Relaxed point defects in AgCuIn2Te4 (I-4)

Each is one defect in a periodic cell, named by the atoms that it adds and removes. Nearby atoms may have rearranged, and its site needn't be the most stable one. Unless it was free, the lattice is the bulk crystal's, which may come from another functional.

One Cu vacancy (Ag16Cu15In32Te64, charge -1), relaxed in r2SCAN:
127
Lattice="12.7105 12.7105 0 -12.7105 12.7105 0 0 12.7105 12.7331" pbc="T T T"
In -3.182 3.215 0.029
In -3.184 9.513 0
In 3.157 9.508 0.009
Ag -6.353 12.703 0.003
Ag 0.002 12.702 -0.001
In -9.56 15.819 0.038
Ag 0.005 19.062 0
Ag 6.359 19.062 0.003
In -3.174 22.243 0.01
In 3.17 22.243 0.001
Ag -0.055 6.275 0.056
Ag -12.652 12.76 0.064
Te -7.837 17.395 1.646
Te -1.475 4.605 1.73
Te -4.898 8.04 1.68
Te 1.465 8.002 1.674
Te -7.829 11.035 1.663
Te -1.471 11.029 1.658
Te 4.875 11.036 1.65
Te -4.901 14.393 1.682
Te 1.465 14.389 1.675
Te 7.817 14.381 1.668
Te -1.479 17.393 1.656
Te 4.885 17.391 1.663
Te -4.892 20.742 1.669
Te 1.457 20.753 1.677
Te -1.482 23.772 1.659
Te -11.274 14.461 1.764
In -3.149 6.341 3.136
In -9.571 12.72 3.138
Cu -6.359 9.544 3.193
Cu 0.002 9.513 3.178
Cu 6.35 9.541 3.173
In -3.179 12.704 3.177
In 3.182 12.707 3.189
Cu -6.389 15.894 3.187
Cu -0.003 15.899 3.184
Cu 6.38 15.904 3.189
In -9.544 19.027 3.23
In -3.183 19.064 3.189
In 3.177 19.069 3.179
Cu -0.006 22.281 3.184
In -3.168 25.452 3.231
Te -11.271 17.342 4.633
Te -1.418 27.144 4.608
Te -1.505 8.059 4.706
Te -4.85 11.007 4.71
Te 1.502 10.997 4.698
Te -7.883 14.414 4.701
Te -1.5 14.418 4.699
Te 4.863 14.425 4.698
Te -4.858 17.354 4.703
Te 1.506 17.362 4.706
Te 7.89 17.363 4.706
Te -7.852 20.779 4.694
Te -1.498 20.782 4.694
Te 4.855 20.774 4.705
Te -4.856 23.712 4.699
Te 1.512 23.719 4.715
Ag -9.595 15.932 6.317
In -12.664 19.042 6.338
In -0.062 25.422 6.33
Ag -3.107 28.527 6.309
In -0.003 12.695 6.37
Ag -3.177 15.882 6.369
Ag 3.184 15.881 6.37
In 6.36 19.043 6.359
In -6.374 19.053 6.367
In -0.011 19.058 6.371
Ag -9.527 22.237 6.364
Ag -3.177 22.239 6.365
Ag 3.178 22.237 6.37
Ag 9.538 22.237 6.368
In -6.354 25.41 6.368
In 6.337 25.421 6.36
Te -1.72 11.217 8.049
Te -4.653 14.212 8.027
Te 1.698 14.219 8.027
Te -8.09 17.554 8.029
Te -1.714 17.562 8.047
Te 4.641 17.57 8.044
Te -11.008 20.584 8.03
Te -4.657 20.567 8.021
Te 1.706 20.564 8.03
Te 8.059 20.568 8.024
Te -8.071 23.925 8.042
Te -1.716 23.913 8.05
Te 4.638 23.924 8.045
Te -4.638 26.936 8.009
Te 1.683 26.922 7.992
Te -1.702 30.276 8.008
Cu -9.54 19.074 9.545
Cu 9.551 19.063 9.528
Cu -3.183 25.434 9.548
Cu 3.15 25.443 9.528
In -6.351 28.593 9.544
In -0.003 28.595 9.525
In 6.345 28.596 9.542
Cu -3.165 12.741 9.573
Cu 3.169 12.72 9.554
In -0.001 15.884 9.578
Cu -3.181 19.076 9.553
Cu 3.163 19.058 9.569
In -6.358 22.24 9.551
In -0.005 22.233 9.556
In 6.355 22.24 9.55
In 0.001 34.957 9.557
Te -1.672 14.194 11.107
Te -4.693 17.598 11.055
Te 1.68 17.583 11.096
Te -8.033 20.537 11.071
Te -1.662 20.518 11.086
Te 4.681 20.535 11.07
Te -11.045 23.969 11.08
Te -4.676 23.951 11.066
Te 1.678 23.95 11.063
Te 8.037 23.954 11.065
Te -8.02 26.892 11.065
Te -1.67 26.893 11.068
Te 4.673 26.886 11.063
Te -4.67 30.312 11.057
Te 1.673 30.306 11.061
Te -1.674 33.247 11.07
Ag 6.358 25.413 12.73
In -3.189 28.584 12.731
In 3.174 28.592 12.731
Ag -6.353 31.765 12.731

One Ag vacancy (Ag15Cu16In32Te64, charge -1), relaxed in r2SCAN:
127
Lattice="12.7105 12.7105 0 -12.7105 12.7105 0 0 12.7105 12.7331" pbc="T T T"
Ag 0.002 6.328 0.004
In 3.173 9.518 0.005
Ag 0.004 12.705 0
Ag 6.376 12.702 0.001
In -9.605 15.838 0.037
In -3.183 15.883 0.001
Ag -6.35 19.061 0.002
Ag 0.006 19.07 0.001
In -3.109 22.277 0.042
Te -1.357 23.884 1.522
Te -1.473 4.651 1.65
Te -11.34 14.255 1.556
Te -7.848 17.385 1.636
Te -4.891 8.032 1.678
Te 1.46 8.027 1.676
Te -7.843 11.035 1.656
Te -1.475 11.036 1.656
Te 4.885 11.038 1.655
Te -4.897 14.387 1.668
Te 1.465 14.391 1.674
Te 7.84 14.38 1.68
Te -1.472 17.398 1.657
Te 4.887 17.391 1.661
Te -4.873 20.758 1.656
Te 1.466 20.766 1.669
In -9.572 12.746 3.132
Cu -12.659 15.824 3.122
Cu -0.054 22.315 3.12
In -3.125 25.365 3.132
In -3.162 6.335 3.169
Cu -0.003 9.539 3.187
Cu 6.365 9.541 3.177
Cu -6.358 9.551 3.181
In -3.177 12.713 3.185
In 3.178 12.705 3.187
Cu -6.372 15.901 3.168
Cu 0.002 15.905 3.186
Cu 6.368 15.887 3.181
In -9.531 19.051 3.183
In -3.181 19.075 3.181
In 3.171 19.077 3.168
Te -1.498 8.058 4.7
Te -4.843 11.004 4.709
Te 1.501 11.008 4.71
Te -7.86 14.417 4.688
Te -1.494 14.421 4.702
Te 4.855 14.421 4.7
Te -11.21 17.335 4.679
Te -4.852 17.358 4.694
Te 1.512 17.365 4.707
Te 7.867 17.358 4.706
Te -7.854 20.775 4.692
Te -1.494 20.797 4.675
Te 4.86 20.776 4.697
Te -4.841 23.72 4.696
Te 1.51 23.712 4.685
Te -1.499 27.124 4.682
In -0.002 25.407 6.343
Ag -3.157 9.533 6.379
In -6.354 12.713 6.369
In -0.006 12.702 6.391
Ag -9.529 15.881 6.36
Ag -3.177 15.884 6.367
Ag 3.17 15.867 6.38
In -6.36 19.055 6.362
In -0.017 19.062 6.359
In 6.352 19.056 6.368
Ag -9.528 22.236 6.367
Ag -3.173 22.236 6.362
Ag 3.178 22.242 6.359
In -6.368 25.4 6.37
Ag -3.164 28.578 6.36
In 0.007 31.754 6.359
Te -4.627 14.207 8.042
Te 1.697 14.215 8.047
Te -8.065 17.562 8.038
Te -1.717 17.566 8.044
Te 4.639 17.566 8.04
Te -11.008 20.572 8.026
Te -4.655 20.573 8.022
Te 1.701 20.573 8.019
Te 8.062 20.573 8.024
Te -1.714 23.926 8.036
Te 4.651 23.919 8.039
Te -4.661 26.93 8.021
Te 1.705 26.92 8.018
Te -1.714 30.276 8.039
Te -1.706 11.207 8.061
Te -8.091 23.926 8.059
In -6.341 15.886 9.547
Cu -9.527 19.078 9.547
Cu 3.168 19.071 9.549
In -6.366 22.239 9.546
In -0.004 22.241 9.547
Cu -3.184 25.435 9.543
Cu 3.185 25.429 9.545
In 0.006 28.596 9.544
Cu -3.116 12.766 9.61
In -0.056 15.845 9.593
Cu -3.184 19.074 9.552
Cu 9.545 19.089 9.554
In -12.657 22.28 9.598
In 6.374 22.251 9.566
Cu -9.605 25.37 9.611
In -6.372 28.588 9.566
Te -4.666 17.585 11.076
Te 1.67 17.582 11.056
Te -8.037 20.55 11.08
Te -1.67 20.533 11.074
Te 4.683 20.537 11.066
Te -4.682 23.955 11.06
Te 1.682 23.953 11.064
Te 8.06 23.954 11.072
Te -8.057 26.889 11.073
Te -1.671 26.894 11.068
Te 4.692 26.891 11.07
Te -4.673 30.313 11.06
Te 1.682 30.312 11.064
Te -1.661 33.264 11.069
Te -1.549 14.081 11.186
Te -11.169 24.05 11.196
In -3.147 15.812 12.688
Ag -6.352 19.061 12.73
In -3.189 22.234 12.729
In -9.579 22.292 12.687
Ag -6.37 25.414 12.727
In 3.179 28.59 12.731
